Relaxed structures from a DFT study of an N vacancy near the interface of SiO2 on GaN(1-100)

They can include metastable forms and reference structures, such as a clean host or a free molecule. Learned potentials proposed many of the starting structures, and made any amorphous part.

A reaction's end (Ga80H5N79O70Si35, charge +2), relaxed in HSE06:
269
Lattice="12.7344 0 0 0 10.3688 0 -0.7418 0.9081 25.2844" pbc="T T T"
N 10.888 4.689 0.441
Ga 10.902 2.714 0.597
N 4.569 4.825 0.629
Ga 10.93 7.921 0.646
Ga 1.392 8.032 0.609
N 10.852 9.874 0.641
N 1.462 10.021 0.603
Ga 1.401 2.783 0.679
N 7.709 4.6 0.711
N 1.391 4.735 0.672
Ga 7.737 8.005 0.69
Ga 4.591 2.868 0.795
Ga 4.548 8.047 0.797
N 4.619 10.001 0.826
Ga 7.73 2.684 0.935
N 7.696 9.972 0.904
Ga 12.518 0.227 1.485
Ga 9.332 5.353 1.549
Ga 12.481 5.414 1.469
N 12.51 2.176 1.574
Ga 6.164 5.416 1.645
Ga 2.965 5.469 1.586
N 9.342 7.3 1.628
N 12.546 7.365 1.589
Ga 9.345 0.2 1.711
Ga 2.985 0.272 1.683
N 9.401 2.143 1.727
N 2.979 2.222 1.681
N 2.919 7.41 1.674
N 6.156 7.359 1.681
Ga 6.145 0.257 1.826
N 6.111 2.195 1.829
Ga 12.51 2.816 3.405
N 2.971 4.803 3.435
N 9.347 4.767 3.426
N 12.505 4.778 3.354
Ga 12.53 8.001 3.413
N 12.526 9.965 3.374
Ga 2.967 2.847 3.491
Ga 9.37 2.814 3.512
N 6.152 4.794 3.493
Ga 2.942 8.018 3.492
Ga 6.157 7.993 3.507
Ga 9.35 7.965 3.453
N 9.351 9.922 3.523
N 2.966 9.975 3.499
Ga 6.149 2.845 3.595
N 6.148 9.942 3.608
Ga 1.352 5.423 4.325
Ga 10.945 5.415 4.334
Ga 1.352 0.245 4.354
Ga 4.54 0.243 4.443
Ga 7.769 0.224 4.437
Ga 10.961 0.22 4.364
N 1.356 2.2 4.378
N 7.774 2.182 4.448
N 10.961 2.176 4.411
Ga 4.549 5.437 4.386
Ga 7.766 5.416 4.378
N 1.354 7.375 4.41
N 4.542 7.382 4.421
N 7.761 7.361 4.415
N 10.957 7.364 4.388
N 4.537 2.197 4.455
Ga 1.365 2.836 6.201
Ga 10.942 2.832 6.221
N 1.365 4.792 6.193
N 4.566 4.795 6.238
N 7.763 4.786 6.233
N 10.938 4.788 6.202
Ga 1.371 8.018 6.229
Ga 4.553 8.018 6.244
Ga 7.753 8.012 6.231
Ga 10.955 8.012 6.212
N 1.367 9.973 6.212
N 10.948 9.965 6.224
Ga 4.556 2.841 6.257
Ga 7.765 2.832 6.256
N 4.548 9.967 6.273
N 7.758 9.962 6.275
N 2.952 2.197 7.141
Ga 2.957 5.43 7.112
Ga 6.169 5.429 7.137
Ga 9.357 5.421 7.133
Ga 12.519 5.43 7.125
N 9.362 7.375 7.144
Ga -0.207 10.612 7.13
Ga 2.949 10.614 7.138
Ga 6.151 10.612 7.146
Ga 9.359 10.615 7.134
N 6.165 2.199 7.167
N 9.358 2.199 7.185
N 12.52 2.196 7.155
N -0.201 7.383 7.203
N 2.955 7.383 7.185
N 6.153 7.381 7.169
Ga 2.972 2.84 8.946
Ga 9.339 8.036 8.934
Ga -0.216 2.849 8.96
Ga 6.169 2.851 8.979
Ga 9.338 2.851 9.004
N -0.219 4.808 8.992
N 2.967 4.798 8.96
N 6.183 4.805 8.996
N 9.356 4.801 9
Ga -0.178 8.033 9.026
Ga 2.981 8.032 9.006
Ga 6.148 8.027 8.987
N -0.212 9.975 8.99
N 2.955 9.974 8.986
N 6.146 9.975 8.987
N 9.349 9.986 8.992
N 1.375 2.18 9.852
N 4.571 2.196 9.867
N 10.937 2.23 9.942
Ga 1.387 5.446 9.869
Ga 4.567 5.444 9.857
Ga 7.775 5.421 9.93
Ga 10.929 5.417 9.93
N 7.774 7.38 9.883
N 10.943 7.381 9.936
Ga 1.379 10.593 9.897
Ga 4.55 10.609 9.889
Ga 7.73 10.644 9.864
Ga 10.941 10.654 9.861
N 7.745 2.23 9.96
N 1.413 7.397 10.047
N 4.552 7.398 9.97
Ga 1.405 2.849 11.62
Ga 10.71 8.137 11.622
Ga 4.568 2.857 11.658
N 1.4 4.815 11.687
N 4.577 4.814 11.67
Ga 7.733 8.06 11.654
N 4.519 9.975 11.721
N 7.713 10 11.681
N 10.921 10.005 11.722
Ga 7.712 2.87 11.805
Ga 10.946 2.863 11.768
N 7.81 4.814 11.814
N 10.916 4.835 11.812
Ga 4.59 8.043 11.811
N 1.368 9.924 11.756
Ga 1.577 8.031 11.885
N 2.966 2.236 12.527
N -0.152 2.143 12.611
N 9.343 2.199 12.649
Ga 3.011 5.403 12.641
Ga 6.151 5.389 12.649
H -0.026 7.084 12.646
N 6.234 7.351 12.615
Ga -0.209 10.554 12.642
Ga 9.281 10.654 12.593
N 6.103 2.169 12.73
Ga -0.163 5.272 12.678
N 9.339 7.463 12.734
Ga 2.971 10.635 12.724
Ga 6.114 10.581 12.663
Ga 9.35 5.448 12.855
N 3.068 7.375 13.073
H 9.366 2.463 13.634
Si 0.062 2.752 14.249
Si 2.916 2.882 14.169
O -0.181 4.338 14.231
O 5.994 4.442 14.182
O 2.882 4.468 14.154
O -0.276 9.442 14.186
O 6.038 9.563 14.177
O 9.162 9.847 14.195
H 2.815 10.275 14.194
Si 5.776 2.871 14.342
Si 6.29 7.993 14.255
Si 9.114 8.264 14.307
O 9.507 5.166 14.646
O 1.532 2.313 14.785
O 4.293 2.375 14.819
O 5.132 7.081 14.916
Si 3.565 7.511 14.892
O 7.745 7.66 14.906
O 11.711 1.869 15.05
O 10.406 7.903 15.232
Si 11.89 8.408 15.178
O 6.702 2.218 15.449
O 3.657 8.948 15.666
O 2.732 6.512 15.845
O 0 7.423 16.043
Si 9.409 4.737 16.202
O 10.396 3.501 16.509
O 7.944 4.183 16.546
Si 11.367 2.254 16.59
Si 7.287 2.753 16.858
O 8.23 1.503 17.171
O 10.742 0.968 17.33
O 0.01 2.674 17.289
O 9.763 5.849 17.318
Si 3.886 9.194 17.28
Si 2.798 6.432 17.49
O 2.756 10.303 17.622
Si 0.102 7.599 17.702
O 0.348 9.203 17.71
O 3.651 7.725 17.93
O 5.264 9.664 17.994
O 6.308 3.024 18.088
O 3.452 5.103 18.104
O 1.29 6.599 18.074
Si 9.356 1.04 18.188
O 11.489 7.312 18.477
Si 1.463 10.042 18.552
Si 0.444 2.545 18.843
Si 10.11 6.496 18.757
O 9.036 9.966 18.752
O 0.876 1.025 19.137
O 1.638 3.547 19.061
O 8.898 7.459 19.186
O 9.473 2.192 19.309
O 4.138 2.815 19.348
Si 3.117 4.052 19.312
Si 5.724 2.584 19.523
Si 5.628 9.875 19.596
O 1.877 9.015 19.689
O 6.052 1.043 19.805
O 11.963 2.959 19.791
Si 8.544 8.887 19.842
O 10.415 5.528 20.017
O 6.933 9.001 20.026
Si 10.624 2.353 20.443
O 4.319 9.602 20.527
O 6.343 3.413 20.766
O 3.148 4.713 20.769
O 10.952 0.863 20.923
O 3.357 7.257 20.909
Si 2.946 8.792 20.869
O 8.163 5.261 21.215
O 5.497 5.832 21.23
O 9.427 9.102 21.193
Si 9.751 4.994 21.405
O 10.076 3.41 21.521
Si 3.901 5.901 21.526
Si 6.671 4.768 21.579
O 12.063 8.953 21.788
Si 10.727 9.888 21.79
O 2.064 9.144 22.156
O 10.35 5.682 22.768
Si 0.583 9.269 22.805
O 3.492 5.793 23.096
O 0.311 10.852 23.125
O 6.654 4.668 23.198
O 10.52 10.424 23.29
O 2.627 0.883 23.848
O 8.21 11.024 23.828
O 5.426 11.059 23.891
O 8.269 6.575 23.954
Si 9.871 6.435 24.131
O 5.627 6.824 24.153
O 0.552 8.408 24.163
Si 9.74 1.023 24.282
Si 1.094 1.275 24.262
Si 6.888 5.848 24.268
O 10.085 2.584 24.374
O 0.78 2.835 24.366
Si 4.035 6.613 24.368
O 10.435 7.896 24.374
Si 6.86 1.154 24.544
Si 4.029 1.291 24.499
O 4.077 2.883 24.544
O 3.464 8.086 24.522
H 7.056 8.716 24.462
O 6.961 2.724 24.663
H 0.679 5.983 24.992

A reaction's end (Ga80H5N79O70Si35, charge +2), relaxed in HSE06:
269
Lattice="12.7344 0 0 0 10.3688 0 -0.7418 0.9081 25.2844" pbc="T T T"
N 10.896 4.682 0.415
Ga 10.908 2.708 0.58
N 4.573 4.817 0.638
Ga 10.936 7.915 0.639
Ga 1.393 8.032 0.607
N 10.857 9.869 0.63
N 1.465 10.022 0.609
Ga 1.407 2.782 0.688
N 7.713 4.594 0.697
N 1.399 4.733 0.676
Ga 7.738 8.002 0.688
Ga 4.593 2.862 0.803
Ga 4.551 8.038 0.793
N 4.619 9.994 0.826
Ga 7.732 2.68 0.936
N 7.697 9.972 0.901
Ga 12.52 0.225 1.484
Ga 9.34 5.347 1.531
Ga 12.483 5.41 1.462
N 12.511 2.174 1.575
Ga 6.171 5.41 1.644
Ga 2.97 5.467 1.593
N 9.346 7.296 1.621
N 12.549 7.362 1.591
Ga 9.351 0.195 1.704
Ga 2.989 0.268 1.688
N 9.408 2.139 1.719
N 2.983 2.218 1.692
N 2.921 7.408 1.676
N 6.158 7.353 1.684
Ga 6.147 0.252 1.825
N 6.114 2.19 1.835
Ga 12.515 2.815 3.406
N 2.976 4.802 3.445
N 9.355 4.765 3.418
N 12.513 4.778 3.354
Ga 9.357 7.96 3.45
Ga 12.538 7.998 3.415
N 12.534 9.963 3.376
Ga 2.973 2.846 3.5
Ga 9.378 2.811 3.506
N 6.154 4.793 3.498
Ga 2.948 8.017 3.495
Ga 6.162 7.988 3.511
N 9.359 9.919 3.519
N 2.974 9.974 3.506
Ga 6.153 2.843 3.599
N 6.153 9.938 3.607
Ga 1.358 5.424 4.334
Ga 10.954 5.412 4.333
Ga 1.36 0.245 4.357
Ga 4.55 0.242 4.448
Ga 7.775 0.22 4.431
Ga 10.969 0.218 4.363
N 1.361 2.202 4.387
N 7.781 2.18 4.446
N 10.967 2.175 4.412
Ga 4.55 5.436 4.399
Ga 7.773 5.414 4.373
N 1.362 7.376 4.419
N 4.545 7.381 4.432
N 7.769 7.358 4.416
N 10.964 7.362 4.39
N 4.543 2.197 4.468
Ga 1.373 2.84 6.209
Ga 10.95 2.832 6.223
N 1.375 4.796 6.208
N 7.766 4.784 6.231
N 10.954 4.788 6.208
Ga 1.385 8.022 6.238
Ga 7.766 8.008 6.236
Ga 10.967 8.009 6.215
N 1.385 9.978 6.219
N 10.963 9.964 6.226
Ga 4.562 2.845 6.269
Ga 7.773 2.83 6.253
N 4.558 4.799 6.26
Ga 4.558 8.018 6.257
N 4.564 9.969 6.281
N 7.766 9.959 6.269
Ga -0.2 5.435 7.141
Ga 6.173 5.43 7.138
Ga 9.363 5.422 7.123
N 9.377 7.373 7.149
Ga -0.193 10.616 7.13
Ga 2.97 10.62 7.14
Ga 9.364 10.609 7.124
N -0.205 2.201 7.165
N 2.958 2.207 7.164
N 6.174 2.199 7.173
N 9.364 2.195 7.182
Ga 2.951 5.438 7.152
N -0.184 7.388 7.212
N 2.962 7.391 7.216
N 6.16 7.381 7.171
Ga 6.169 10.611 7.154
Ga 6.182 2.847 8.983
Ga 9.342 2.846 8.999
Ga -0.213 2.86 8.968
Ga 2.975 2.869 8.966
N -0.202 4.814 9.018
N 2.942 4.825 9.027
N 6.178 4.802 8.999
N 9.357 4.795 8.984
Ga -0.159 8.037 9.036
Ga 2.985 8.033 9.045
Ga 6.166 8.027 8.989
Ga 9.374 8.018 8.955
N -0.18 9.989 8.999
N 2.994 9.982 8.99
N 6.176 9.976 9.001
N 9.352 9.971 8.974
Ga 10.928 10.644 9.819
N 1.379 2.222 9.884
N 4.578 2.205 9.876
N 10.939 2.215 9.933
Ga 7.779 5.417 9.916
Ga 10.928 5.426 9.9
Ga 4.576 5.457 9.866
N 7.784 7.372 9.864
N 10.983 7.379 9.948
Ga 1.432 10.635 9.863
Ga 4.587 10.615 9.898
Ga 7.764 10.632 9.891
N 7.755 2.216 9.966
Ga 1.349 5.476 9.989
N 4.573 7.407 9.993
N 1.415 7.425 10.111
Ga 1.389 2.942 11.645
Ga 7.801 8.048 11.637
Ga 4.591 2.859 11.66
N 4.619 4.816 11.698
Ga 10.902 8.085 11.705
N 1.475 9.978 11.737
N 4.579 9.995 11.741
N 7.773 9.994 11.722
N 10.918 10 11.672
Ga 7.727 2.833 11.814
Ga 10.924 2.807 11.771
N 10.842 4.746 11.751
N 7.811 4.772 11.78
Ga 4.644 8.062 11.831
N 1.36 4.894 11.856
Ga 1.541 8.073 11.958
H 11.724 5.038 12.163
Ga -0.179 10.593 12.31
N 2.969 2.289 12.532
N -0.155 2.095 12.582
Ga 3.088 5.449 12.6
Ga 6.212 5.411 12.644
N 6.295 7.361 12.622
N 9.366 7.378 12.6
N 9.342 2.141 12.693
N 6.096 2.176 12.75
Ga 6.174 10.578 12.693
Ga 9.341 10.58 12.689
Ga 3.032 10.675 12.719
Ga 9.334 5.399 12.823
O -0.221 7.987 12.934
N 3.135 7.398 13.099
H 9.368 2.486 13.654
Ga 0.705 5.237 13.868
Si 2.843 2.867 14.166
O 2.521 4.484 14.153
O 6.01 4.488 14.188
Si 9.363 8.032 14.236
O 6.222 9.566 14.211
O 9.539 9.618 14.212
H 2.935 10.307 14.193
Si 0.016 2.414 14.291
Si 5.777 2.922 14.339
Si 6.454 7.989 14.269
O -0.382 3.939 14.455
Si 12.289 7.244 14.459
O 9.365 4.91 14.568
O 1.545 2.135 14.774
O 4.251 2.591 14.841
O 10.703 7.295 14.792
Si 3.687 7.554 14.906
O 7.924 7.589 14.861
O 5.256 7.135 14.95
O 11.763 1.426 15.079
O 6.642 2.179 15.432
O 3.732 8.982 15.687
O 2.843 6.504 15.796
O 0.183 7.906 15.759
Si 9.389 4.536 16.142
O 10.34 3.235 16.313
Si 11.334 2.012 16.558
O 7.928 4.067 16.608
Si 7.228 2.653 16.866
O 8.15 1.386 17.152
O 9.814 5.642 17.244
O -0.047 2.514 17.264
Si 3.897 9.213 17.315
O 10.673 0.826 17.394
Si 0.046 7.811 17.412
Si 2.741 6.482 17.454
O 2.769 10.324 17.642
O 1.183 6.723 17.814
O 0.309 9.348 17.776
O 3.617 7.742 17.933
O 6.21 2.914 18.06
O 3.351 5.155 18.117
O 11.411 7.365 18.099
O 5.271 9.648 18.052
Si 9.278 0.992 18.201
Si 10.128 6.492 18.592
Si 1.483 10.074 18.598
Si 0.411 2.516 18.823
O 8.932 9.967 18.83
O 1.558 3.593 18.976
O 8.888 7.439 19.026
O 0.967 1.068 19.235
O 9.402 2.211 19.253
Si 3.037 4.072 19.305
O 4.08 2.848 19.362
Si 5.663 2.559 19.533
O 11.909 2.92 19.746
O 1.906 9.014 19.698
Si 5.626 9.841 19.659
Si 8.52 8.797 19.831
O 5.994 1.026 19.875
O 10.456 5.634 19.942
O 6.913 8.929 20.075
Si 10.549 2.36 20.395
O 4.328 9.559 20.595
O 6.35 3.424 20.717
O 3.057 4.707 20.775
O 10.817 0.866 20.91
Si 2.934 8.777 20.902
O 3.309 7.235 20.951
O 8.148 5.327 21.115
O 5.446 5.796 21.221
O 9.442 8.977 21.168
Si 9.748 5.072 21.307
O 10.038 3.479 21.43
Si 6.677 4.784 21.526
Si 3.853 5.867 21.537
O 12.059 8.983 21.761
Si 10.685 9.862 21.761
O 2.044 9.159 22.174
O 10.324 5.726 22.703
Si 0.558 9.287 22.804
O 6.719 4.67 23.147
O 3.471 5.752 23.115
O 0.286 10.868 23.137
O 10.486 10.391 23.268
O 2.62 0.88 23.85
O 8.202 11.031 23.825
O 5.42 11.058 23.89
O 8.269 6.595 23.957
Si 9.874 6.441 24.098
O 5.621 6.787 24.13
Si 6.9 5.835 24.245
O 0.528 8.42 24.16
Si 9.74 1.011 24.267
Si 1.09 1.28 24.267
O 10.097 2.571 24.357
O 0.786 2.841 24.374
Si 4.032 6.59 24.368
O 10.447 7.894 24.368
Si 6.852 1.158 24.541
Si 4.024 1.288 24.5
O 4.07 2.879 24.549
O 3.468 8.066 24.524
H 7.03 8.709 24.46
O 6.941 2.73 24.659
H 0.691 5.975 24.995
